Relaxed structures from a DFT study of tricarbonyl(1,3-cyclohexadiene)ruthenium adsorbed on bare Cu(111)

They can include metastable forms and reference structures, such as a clean host or a free molecule. Learned potentials proposed many of the starting structures, and made any amorphous part.

A slab (C9Cu64H8O3Ru), relaxed in r2SCAN+rVV10 with the first 32 atoms held:
85
Lattice="10.07 0 0 -5.035 8.7209 0 0 0 27" pbc="T T F"
Cu 0 1.454 5
Cu 2.518 1.454 5
Cu 5.035 1.454 5
Cu 7.553 1.454 5
Cu -1.259 3.634 5
Cu 1.259 3.634 5
Cu 3.776 3.634 5
Cu 6.294 3.634 5
Cu -2.518 5.814 5
Cu 0 5.814 5
Cu 2.518 5.814 5
Cu 5.035 5.814 5
Cu -3.776 7.994 5
Cu -1.259 7.994 5
Cu 1.259 7.994 5
Cu 3.776 7.994 5
Cu 1.259 0.727 7.056
Cu 3.776 0.727 7.056
Cu 6.294 0.727 7.056
Cu 8.811 0.727 7.056
Cu 0 2.907 7.056
Cu 2.518 2.907 7.056
Cu 5.035 2.907 7.056
Cu 7.553 2.907 7.056
Cu -1.259 5.087 7.056
Cu 1.259 5.087 7.056
Cu 3.776 5.087 7.056
Cu 6.294 5.087 7.056
Cu -2.518 7.267 7.056
Cu 0 7.267 7.056
Cu 2.518 7.267 7.056
Cu 5.035 7.267 7.056
Cu 2.497 0.015 9.115
Cu 7.501 0.019 9.106
Cu 10.035 0.026 9.091
Cu 1.224 2.205 9.077
Cu 3.75 2.195 9.095
Cu 6.248 2.194 9.097
Cu 8.774 2.203 9.078
Cu -0.038 4.395 9.096
Cu 2.481 4.379 9.085
Cu 4.998 4.378 9.092
Cu 7.515 4.379 9.084
Cu -1.293 6.577 9.118
Cu 1.219 6.576 9.118
Cu 3.739 6.562 9.09
Cu 6.258 6.564 9.092
Cu 5.001 0.002 9.151
Cu -0.05 1.506 11.097
Cu 2.457 1.522 11.095
Cu 4.98 1.495 11.144
Cu 7.51 1.519 11.098
Cu -1.313 3.664 11.111
Cu 1.208 3.668 11.116
Cu 3.728 3.664 11.131
Cu 6.238 3.661 11.132
Cu -2.589 5.81 11.098
Cu -0.055 5.843 11.139
Cu 2.484 5.811 11.106
Cu 4.984 5.826 11.119
Cu -3.852 8.016 11.109
Cu 3.746 8.018 11.102
Cu -1.341 8.021 11.266
Cu 1.252 8.024 11.254
C 1.979 8.225 13.043
C -2.018 8.165 13.149
H -0.068 4.912 13.311
O -3.096 8.267 13.603
Ru -0.07 8.045 13.67
O 2.961 8.368 13.671
H -2.406 5.583 13.992
C 5.049 1.15 14.058
C -0.274 5.643 14.096
H 1.836 5.97 14.403
O 5.101 2.218 14.48
C 0.828 6.24 14.701
C -1.62 5.54 14.753
H -1.7 4.538 15.192
C 0.601 7.355 15.57
C -0.777 7.712 15.707
C -1.818 6.622 15.82
H -2.818 7.052 15.751
H 1.421 7.88 16.042
H -0.993 8.617 16.267
H -1.733 6.189 16.824

A slab (C9Cu64H8O3Ru), relaxed in r2SCAN+rVV10 with the first 32 atoms held:
85
Lattice="10.07 0 0 -5.035 8.7209 0 0 0 27" pbc="T T F"
Cu 0 1.454 5
Cu 2.518 1.454 5
Cu 5.035 1.454 5
Cu 7.553 1.454 5
Cu -1.259 3.634 5
Cu 1.259 3.634 5
Cu 3.776 3.634 5
Cu 6.294 3.634 5
Cu -2.518 5.814 5
Cu 0 5.814 5
Cu 2.518 5.814 5
Cu 5.035 5.814 5
Cu -3.776 7.994 5
Cu -1.259 7.994 5
Cu 1.259 7.994 5
Cu 3.776 7.994 5
Cu 1.259 0.727 7.056
Cu 3.776 0.727 7.056
Cu 6.294 0.727 7.056
Cu 8.811 0.727 7.056
Cu 0 2.907 7.056
Cu 2.518 2.907 7.056
Cu 5.035 2.907 7.056
Cu 7.553 2.907 7.056
Cu -1.259 5.087 7.056
Cu 1.259 5.087 7.056
Cu 3.776 5.087 7.056
Cu 6.294 5.087 7.056
Cu -2.518 7.267 7.056
Cu 0 7.267 7.056
Cu 2.518 7.267 7.056
Cu 5.035 7.267 7.056
Cu 2.478 0.023 9.095
Cu 4.996 0.024 9.095
Cu 7.518 0.023 9.092
Cu 10.033 0.023 9.094
Cu 1.221 2.201 9.095
Cu 3.738 2.202 9.097
Cu 6.257 2.202 9.097
Cu 8.774 2.203 9.099
Cu -0.039 4.385 9.106
Cu 2.48 4.381 9.094
Cu 4.997 4.384 9.096
Cu 7.514 4.383 9.101
Cu -1.296 6.562 9.107
Cu 1.22 6.563 9.096
Cu 3.741 6.565 9.092
Cu 6.256 6.564 9.097
Cu -0.045 1.48 11.129
Cu 2.469 1.483 11.133
Cu 4.986 1.485 11.13
Cu 7.504 1.481 11.129
Cu -1.308 3.656 11.132
Cu 1.216 3.656 11.121
Cu 3.729 3.661 11.13
Cu 6.238 3.659 11.123
Cu -2.574 5.846 11.131
Cu -0.041 5.847 11.14
Cu 2.481 5.843 11.111
Cu 4.984 5.843 11.128
Cu -3.827 8.028 11.127
Cu -1.31 8.033 11.121
Cu 1.217 8.033 11.111
Cu 3.73 8.024 11.128
H -2.623 5.753 13.339
H -1.495 3.761 13.351
H 1.813 5.52 13.683
H 0.544 7.728 13.691
C 0.773 5.57 13.995
C 0.065 6.804 14
C -1.381 4.266 14.337
C -2.144 5.595 14.332
C 0.088 4.471 14.609
C -1.228 6.76 14.617
H 0.669 3.566 14.758
H -1.719 7.716 14.773
H -2.967 5.583 15.048
H -1.801 3.57 15.066
Ru 0.341 6.133 16.077
C 1.973 5.463 16.822
C 0.586 7.873 16.84
O 2.945 5.029 17.242
O 5.74 0.203 17.277
C -0.863 5.43 17.378
O -1.628 4.982 18.101

A slab (C9Cu64H8O3Ru), relaxed in r2SCAN+rVV10 with the first 32 atoms held:
85
Lattice="10.07 0 0 -5.035 8.7209 0 0 0 27" pbc="T T F"
Cu 0 1.454 5
Cu 2.518 1.454 5
Cu 5.035 1.454 5
Cu 7.553 1.454 5
Cu -1.259 3.634 5
Cu 1.259 3.634 5
Cu 3.776 3.634 5
Cu 6.294 3.634 5
Cu -2.518 5.814 5
Cu 0 5.814 5
Cu 2.518 5.814 5
Cu 5.035 5.814 5
Cu -3.776 7.994 5
Cu -1.259 7.994 5
Cu 1.259 7.994 5
Cu 3.776 7.994 5
Cu 1.259 0.727 7.056
Cu 3.776 0.727 7.056
Cu 6.294 0.727 7.056
Cu 8.811 0.727 7.056
Cu 0 2.907 7.056
Cu 2.518 2.907 7.056
Cu 5.035 2.907 7.056
Cu 7.553 2.907 7.056
Cu -1.259 5.087 7.056
Cu 1.259 5.087 7.056
Cu 3.776 5.087 7.056
Cu 6.294 5.087 7.056
Cu -2.518 7.267 7.056
Cu 0 7.267 7.056
Cu 2.518 7.267 7.056
Cu 5.035 7.267 7.056
Cu 2.484 0.036 9.117
Cu 5.001 0.021 9.081
Cu 7.517 0.02 9.079
Cu 10.039 0.02 9.094
Cu 1.242 2.19 9.118
Cu 3.732 2.203 9.135
Cu 6.265 2.213 9.092
Cu 8.774 2.217 9.098
Cu -0.048 4.38 9.1
Cu 2.502 4.372 9.115
Cu 5.005 4.367 9.131
Cu 7.507 4.375 9.071
Cu 6.273 6.548 9.097
Cu -1.305 6.565 9.115
Cu 1.22 6.556 9.074
Cu 3.743 6.558 9.088
Cu -0.066 1.474 11.113
Cu 5.033 1.459 11.096
Cu 7.515 1.453 11.099
Cu 1.187 3.676 11.105
Cu -0.033 5.858 11.113
Cu 2.46 5.863 11.107
Cu 4.976 5.874 11.103
Cu -3.836 8.007 11.112
Cu -1.296 8.026 11.142
Cu 1.227 8.008 11.093
Cu 3.724 8.024 11.122
Cu 2.452 1.465 11.249
Cu 6.24 3.637 11.228
Cu -1.309 3.657 11.181
Cu 3.732 3.695 11.234
Cu -2.564 5.854 11.188
C -2.543 4.416 12.591
C 2.134 1.465 13.429
Ru 3.929 2.088 13.352
C 3.584 3.962 13.425
H -0.031 8.018 13.458
H 6.656 1.127 13.764
O -2.531 4.422 13.762
O 1.146 1.108 13.932
O 3.389 4.997 13.919
C 4.757 0.093 14.161
C 5.71 1.133 14.295
H -2.037 7.88 14.927
C 5.29 2.264 15.04
H 5.909 3.148 15.126
C -1.158 8.4 15.314
C 3.959 2.176 15.557
H -0.61 7.664 15.914
H 3.545 3.084 15.985
C 3.468 0.887 16.167
H 2.384 0.928 16.284
H 3.885 0.806 17.178

A slab (C9Cu64H8O3Ru), relaxed in r2SCAN+rVV10 with the first 32 atoms held:
85
Lattice="10.07 0 0 -5.035 8.7209 0 0 0 27" pbc="T T F"
Cu 0 1.454 5
Cu 2.518 1.454 5
Cu 5.035 1.454 5
Cu 7.553 1.454 5
Cu -1.259 3.634 5
Cu 1.259 3.634 5
Cu 3.776 3.634 5
Cu 6.294 3.634 5
Cu -2.518 5.814 5
Cu 0 5.814 5
Cu 2.518 5.814 5
Cu 5.035 5.814 5
Cu -3.776 7.994 5
Cu -1.259 7.994 5
Cu 1.259 7.994 5
Cu 3.776 7.994 5
Cu 1.259 0.727 7.056
Cu 3.776 0.727 7.056
Cu 6.294 0.727 7.056
Cu 8.811 0.727 7.056
Cu 0 2.907 7.056
Cu 2.518 2.907 7.056
Cu 5.035 2.907 7.056
Cu 7.553 2.907 7.056
Cu -1.259 5.087 7.056
Cu 1.259 5.087 7.056
Cu 3.776 5.087 7.056
Cu 6.294 5.087 7.056
Cu -2.518 7.267 7.056
Cu 0 7.267 7.056
Cu 2.518 7.267 7.056
Cu 5.035 7.267 7.056
Cu 2.499 0.013 9.106
Cu 5.015 0.015 9.1
Cu 7.513 0.007 9.127
Cu 10.025 0.03 9.125
Cu 1.206 2.192 9.12
Cu 3.739 2.2 9.08
Cu 6.266 2.201 9.073
Cu 8.789 2.191 9.106
Cu -0.043 4.393 9.119
Cu 2.482 4.38 9.083
Cu 4.995 4.384 9.084
Cu 7.527 4.369 9.093
Cu -1.286 6.562 9.089
Cu 1.222 6.572 9.103
Cu 3.743 6.58 9.116
Cu 6.261 6.563 9.085
Cu 2.495 1.484 11.11
Cu 4.979 1.511 11.099
Cu 7.46 1.509 11.097
Cu -1.307 3.657 11.143
Cu 1.224 3.683 11.114
Cu 3.733 3.661 11.118
Cu 6.231 3.674 11.095
Cu -2.573 5.824 11.11
Cu 2.481 5.812 11.102
Cu 5.004 5.822 11.109
Cu -3.796 8.004 11.099
Cu -0.02 1.502 11.241
Cu -0.047 5.835 11.196
Cu -1.299 8.024 11.19
Cu 1.219 8.046 11.232
Cu 3.723 7.991 11.224
C -0.063 7.269 12.602
Ru 8.589 0.875 13.344
C 0.329 1.454 13.424
C 3.847 7.713 13.417
H 7.606 3.701 13.461
H 5.895 1.928 13.756
O -0.074 7.262 13.773
O 1.327 1.782 13.925
O 4.011 6.674 13.914
C 7.826 2.895 14.161
C 6.84 1.887 14.289
H -0.457 3.769 14.935
C 7.22 0.738 15.03
H 1.536 8.596 15.111
C -1.353 3.275 15.317
C 8.552 0.78 15.549
H -1.878 4.024 15.921
H 3.9 8.578 15.974
C -0.984 2.05 16.165
H 0.098 1.972 16.281
H 8.673 2.139 17.176

A slab (C9Cu64H8O3Ru), relaxed in rev-vdW-DF2 with the first 32 atoms held:
85
Lattice="10.204 0 0 -5.102 8.8369 0 0 0 27.3591" pbc="T T F"
Cu 0 1.473 5.066
Cu 2.551 1.473 5.066
Cu 5.102 1.473 5.066
Cu 7.653 1.473 5.066
Cu -1.276 3.682 5.066
Cu 1.276 3.682 5.066
Cu 3.826 3.682 5.066
Cu 6.378 3.682 5.066
Cu -2.551 5.891 5.066
Cu 0 5.891 5.066
Cu 2.551 5.891 5.066
Cu 5.102 5.891 5.066
Cu -3.826 8.1 5.066
Cu -1.276 8.1 5.066
Cu 1.276 8.1 5.066
Cu 3.826 8.1 5.066
Cu 1.276 0.737 7.15
Cu 3.826 0.737 7.15
Cu 6.378 0.737 7.15
Cu 8.928 0.737 7.15
Cu 0 2.946 7.15
Cu 2.551 2.946 7.15
Cu 5.102 2.946 7.15
Cu 7.653 2.946 7.15
Cu -1.276 5.155 7.15
Cu 1.276 5.155 7.15
Cu 3.826 5.155 7.15
Cu 6.378 5.155 7.15
Cu -2.551 7.364 7.15
Cu 0 7.364 7.15
Cu 2.552 7.364 7.15
Cu 5.102 7.364 7.15
Cu 2.536 0.012 9.235
Cu 7.594 0.015 9.231
Cu 10.167 0.027 9.199
Cu 1.24 2.232 9.196
Cu 3.799 2.222 9.21
Cu 6.333 2.223 9.211
Cu 8.891 2.23 9.195
Cu 2.514 4.435 9.204
Cu 5.064 4.433 9.21
Cu 7.616 4.435 9.202
Cu -0.038 4.451 9.212
Cu 3.789 6.645 9.204
Cu 6.341 6.646 9.204
Cu -1.31 6.666 9.239
Cu 1.235 6.665 9.24
Cu -0.034 8.833 9.282
Cu -0.05 1.517 11.246
Cu 2.494 1.536 11.239
Cu 7.609 1.532 11.243
Cu -2.623 5.887 11.242
Cu -3.903 8.119 11.232
Cu 3.797 8.123 11.232
Cu 5.051 1.516 11.279
Cu -1.329 3.707 11.254
Cu 1.225 3.711 11.263
Cu 3.779 3.709 11.28
Cu 6.324 3.707 11.28
Cu -0.055 5.918 11.277
Cu 2.518 5.888 11.253
Cu 5.051 5.901 11.267
Cu -1.357 8.124 11.446
Cu 1.264 8.126 11.446
C 1.942 8.236 13.302
C -2.025 8.24 13.368
H -0.072 4.944 13.471
O -3.107 8.377 13.817
Ru -0.081 8.051 13.911
O 2.95 8.374 13.898
H -2.439 5.57 14.114
C 5.121 1.041 14.336
C -0.302 5.654 14.277
H 1.814 5.96 14.672
O 5.185 2.113 14.768
C -1.667 5.522 14.901
C 0.789 6.231 14.938
H -1.749 4.503 15.322
C 0.53 7.325 15.829
H -2.909 7.022 15.886
C -0.859 7.679 15.927
C -1.906 6.586 15.984
H 1.336 7.843 16.349
H -1.098 8.581 16.499
H -1.86 6.131 16.99

A slab (C9Cu64H8O3Ru), relaxed in vdW-DF2 with the first 32 atoms held:
85
Lattice="10.6168 0 0 -5.3084 9.1944 0 0 0 28.4661" pbc="T T F"
Cu 0 1.533 5.271
Cu 2.655 1.533 5.271
Cu 5.308 1.533 5.271
Cu 7.963 1.533 5.271
Cu -1.327 3.831 5.271
Cu 1.327 3.831 5.271
Cu 3.981 3.831 5.271
Cu 6.636 3.831 5.271
Cu -2.655 6.13 5.271
Cu 0 6.13 5.271
Cu 2.655 6.13 5.271
Cu 5.308 6.13 5.271
Cu -3.981 8.428 5.271
Cu -1.327 8.428 5.271
Cu 1.327 8.428 5.271
Cu 3.981 8.428 5.271
Cu 1.327 0.766 7.439
Cu 3.981 0.766 7.439
Cu 6.636 0.766 7.439
Cu 9.289 0.766 7.439
Cu 0 3.065 7.439
Cu 2.655 3.065 7.439
Cu 5.308 3.065 7.439
Cu 7.963 3.065 7.439
Cu -1.327 5.363 7.439
Cu 1.327 5.363 7.439
Cu 3.981 5.363 7.439
Cu 6.636 5.363 7.439
Cu -2.655 7.662 7.439
Cu 0 7.662 7.439
Cu 2.655 7.662 7.439
Cu 5.308 7.662 7.439
Cu 3.953 2.32 9.547
Cu 2.663 0.003 9.605
Cu 5.3 0.018 9.604
Cu 7.941 0.017 9.599
Cu 10.599 0.017 9.59
Cu 1.292 2.308 9.604
Cu 6.622 2.309 9.599
Cu 9.241 2.3 9.628
Cu -0.026 4.609 9.599
Cu 2.616 4.599 9.584
Cu 5.296 4.611 9.582
Cu 7.943 4.607 9.589
Cu -3.99 6.915 9.586
Cu -1.343 6.93 9.609
Cu 1.311 6.892 9.552
Cu 3.964 6.917 9.585
Cu 2.613 1.55 11.719
Cu 5.196 1.669 11.694
Cu -1.367 3.837 11.741
Cu 3.95 3.885 11.709
Cu 6.624 3.871 11.738
Cu -0.027 6.123 11.737
Cu 2.664 6.105 11.711
Cu -2.665 6.162 11.737
Cu 5.308 6.151 11.748
Cu 1.373 8.306 11.696
Cu -3.978 8.444 11.737
Cu 3.987 8.436 11.741
Cu -0.048 1.531 11.751
Cu 1.293 3.842 11.796
Cu 7.872 1.504 11.896
Cu -1.276 8.463 11.9
Ru 5.925 0.395 13.811
H -1.333 3.962 14.223
H 2.713 2.605 14.644
H 2.316 5.026 14.741
C -0.982 8.986 14.712
C 6.175 2.05 14.794
C 1.886 8.48 14.778
C 1.737 2.99 14.919
C 1.515 4.327 14.954
H -0.035 5.835 15.009
C 0.699 2.038 15.321
C -0.972 3.884 15.27
O 2.608 7.842 15.422
O -1.889 8.661 15.362
H 0.978 0.999 15.454
C -0.573 2.446 15.516
O 6.321 2.993 15.452
C 0.201 4.873 15.473
H 9.272 1.735 15.789
H -1.826 4.168 15.889
H 0.328 5.079 16.548

A slab (C9Cu64H8O3Ru), relaxed in rev-vdW-DF2 with the first 32 atoms held:
85
Lattice="10.204 0 0 -5.102 8.8369 0 0 0 27.3591" pbc="T T F"
Cu 0 1.473 5.066
Cu 2.551 1.473 5.066
Cu 5.102 1.473 5.066
Cu 7.653 1.473 5.066
Cu -1.276 3.682 5.066
Cu 1.276 3.682 5.066
Cu 3.826 3.682 5.066
Cu 6.378 3.682 5.066
Cu -2.551 5.891 5.066
Cu 0 5.891 5.066
Cu 2.551 5.891 5.066
Cu 5.102 5.891 5.066
Cu -3.826 8.1 5.066
Cu -1.276 8.1 5.066
Cu 1.276 8.1 5.066
Cu 3.826 8.1 5.066
Cu 1.276 0.737 7.15
Cu 3.826 0.737 7.15
Cu 6.378 0.737 7.15
Cu 8.928 0.737 7.15
Cu 0 2.946 7.15
Cu 2.551 2.946 7.15
Cu 5.102 2.946 7.15
Cu 7.653 2.946 7.15
Cu -1.276 5.155 7.15
Cu 1.276 5.155 7.15
Cu 3.826 5.155 7.15
Cu 6.378 5.155 7.15
Cu -2.551 7.364 7.15
Cu 0 7.364 7.15
Cu 2.552 7.364 7.15
Cu 5.102 7.364 7.15
Cu 2.535 0.012 9.223
Cu 5.082 0.014 9.217
Cu 7.614 0.006 9.25
Cu 10.158 0.031 9.249
Cu 1.222 2.219 9.238
Cu 3.791 2.231 9.195
Cu 6.353 2.229 9.192
Cu 8.907 2.217 9.227
Cu 2.517 4.437 9.199
Cu 5.063 4.442 9.2
Cu 7.63 4.426 9.21
Cu -0.04 4.452 9.236
Cu -1.301 6.648 9.208
Cu 6.347 6.65 9.201
Cu 1.24 6.659 9.22
Cu 3.794 6.672 9.237
Cu 5.048 1.53 11.242
Cu 7.562 1.529 11.249
Cu 6.316 3.724 11.239
Cu 2.519 5.89 11.244
Cu -3.843 8.108 11.245
Cu 2.534 1.502 11.25
Cu -1.319 3.701 11.286
Cu 1.246 3.728 11.26
Cu 3.786 3.709 11.267
Cu -2.604 5.898 11.256
Cu -0.045 5.905 11.341
Cu 5.073 5.902 11.252
Cu -1.316 8.129 11.34
Cu -0.011 1.52 11.399
Cu 3.775 8.103 11.389
Cu 1.237 8.152 11.374
C -0.053 7.359 12.748
Ru 8.714 0.923 13.523
C 0.344 1.428 13.649
H 7.882 3.799 13.63
C 3.85 7.862 13.61
H 6.048 2.12 13.859
O -0.064 7.352 13.928
O 3.981 6.816 14.122
O 1.359 1.719 14.153
C 8.03 2.974 14.339
C 6.979 2.018 14.421
H 6.571 0.008 15.222
C 7.273 0.841 15.165
H -0.377 3.768 15.2
C -1.315 3.302 15.538
C 8.592 0.81 15.731
H -1.838 4.07 16.136
H 3.814 8.695 16.162
C -1.034 2.046 16.383
H 0.047 1.913 16.535
H 8.727 2.145 17.39

A slab (C9Cu64H8O3Ru), relaxed in vdW-DF2 with the first 32 atoms held:
85
Lattice="10.6168 0 0 -5.3084 9.1944 0 0 0 28.4661" pbc="T T F"
Cu 0 1.533 5.271
Cu 2.655 1.533 5.271
Cu 5.308 1.533 5.271
Cu 7.963 1.533 5.271
Cu -1.327 3.831 5.271
Cu 1.327 3.831 5.271
Cu 3.981 3.831 5.271
Cu 6.636 3.831 5.271
Cu -2.655 6.13 5.271
Cu 0 6.13 5.271
Cu 2.655 6.13 5.271
Cu 5.308 6.13 5.271
Cu -3.981 8.428 5.271
Cu -1.327 8.428 5.271
Cu 1.327 8.428 5.271
Cu 3.981 8.428 5.271
Cu 1.327 0.766 7.439
Cu 3.981 0.766 7.439
Cu 6.636 0.766 7.439
Cu 9.289 0.766 7.439
Cu 0 3.065 7.439
Cu 2.655 3.065 7.439
Cu 5.308 3.065 7.439
Cu 7.963 3.065 7.439
Cu -1.327 5.363 7.439
Cu 1.327 5.363 7.439
Cu 3.981 5.363 7.439
Cu 6.636 5.363 7.439
Cu -2.655 7.662 7.439
Cu 0 7.662 7.439
Cu 2.655 7.662 7.439
Cu 5.308 7.662 7.439
Cu 2.62 0.022 9.562
Cu 7.917 0.002 9.634
Cu 10.566 0.036 9.612
Cu 1.26 2.303 9.61
Cu 3.952 2.314 9.562
Cu 6.627 2.306 9.583
Cu 9.262 2.302 9.609
Cu -0.027 4.639 9.61
Cu 2.624 4.603 9.561
Cu 5.275 4.613 9.566
Cu 7.94 4.604 9.573
Cu -1.334 6.91 9.596
Cu 1.304 6.918 9.587
Cu 3.958 6.946 9.603
Cu 6.61 6.913 9.565
Cu -0.009 9.193 9.601
Cu 2.627 1.57 11.702
Cu 5.261 1.564 11.707
Cu 3.966 3.833 11.73
Cu -1.361 3.861 11.717
Cu 1.309 3.858 11.717
Cu 6.594 3.86 11.694
Cu -2.694 6.141 11.722
Cu 2.688 6.09 11.672
Cu 5.305 6.132 11.704
Cu -4.012 8.434 11.688
Cu -1.432 8.492 11.711
Cu 7.906 1.558 11.79
Cu -0.045 6.115 11.834
Cu 3.936 8.447 11.827
Cu 1.287 8.475 11.846
Cu -0.029 1.572 11.881
C 0.487 7.314 13.384
Ru 9.19 0.933 14.27
H 6.619 2.513 14.295
H -1.991 3.977 14.345
C 4.035 8.211 14.385
C 0.456 1.321 14.52
O 0.46 7.356 14.551
O 4.117 7.116 14.78
O 1.507 1.556 14.962
C 7.438 2.306 14.972
C 8.58 3.143 15.04
H 6.667 0.374 15.677
C 7.472 1.096 15.723
H -0.268 3.681 16.146
C -1.285 3.34 16.352
C 8.678 0.88 16.477
H -1.773 4.152 16.905
H 3.486 9.104 16.948
C 9.346 2.04 17.207
H -0.248 1.765 17.473
H 8.815 2.203 18.154
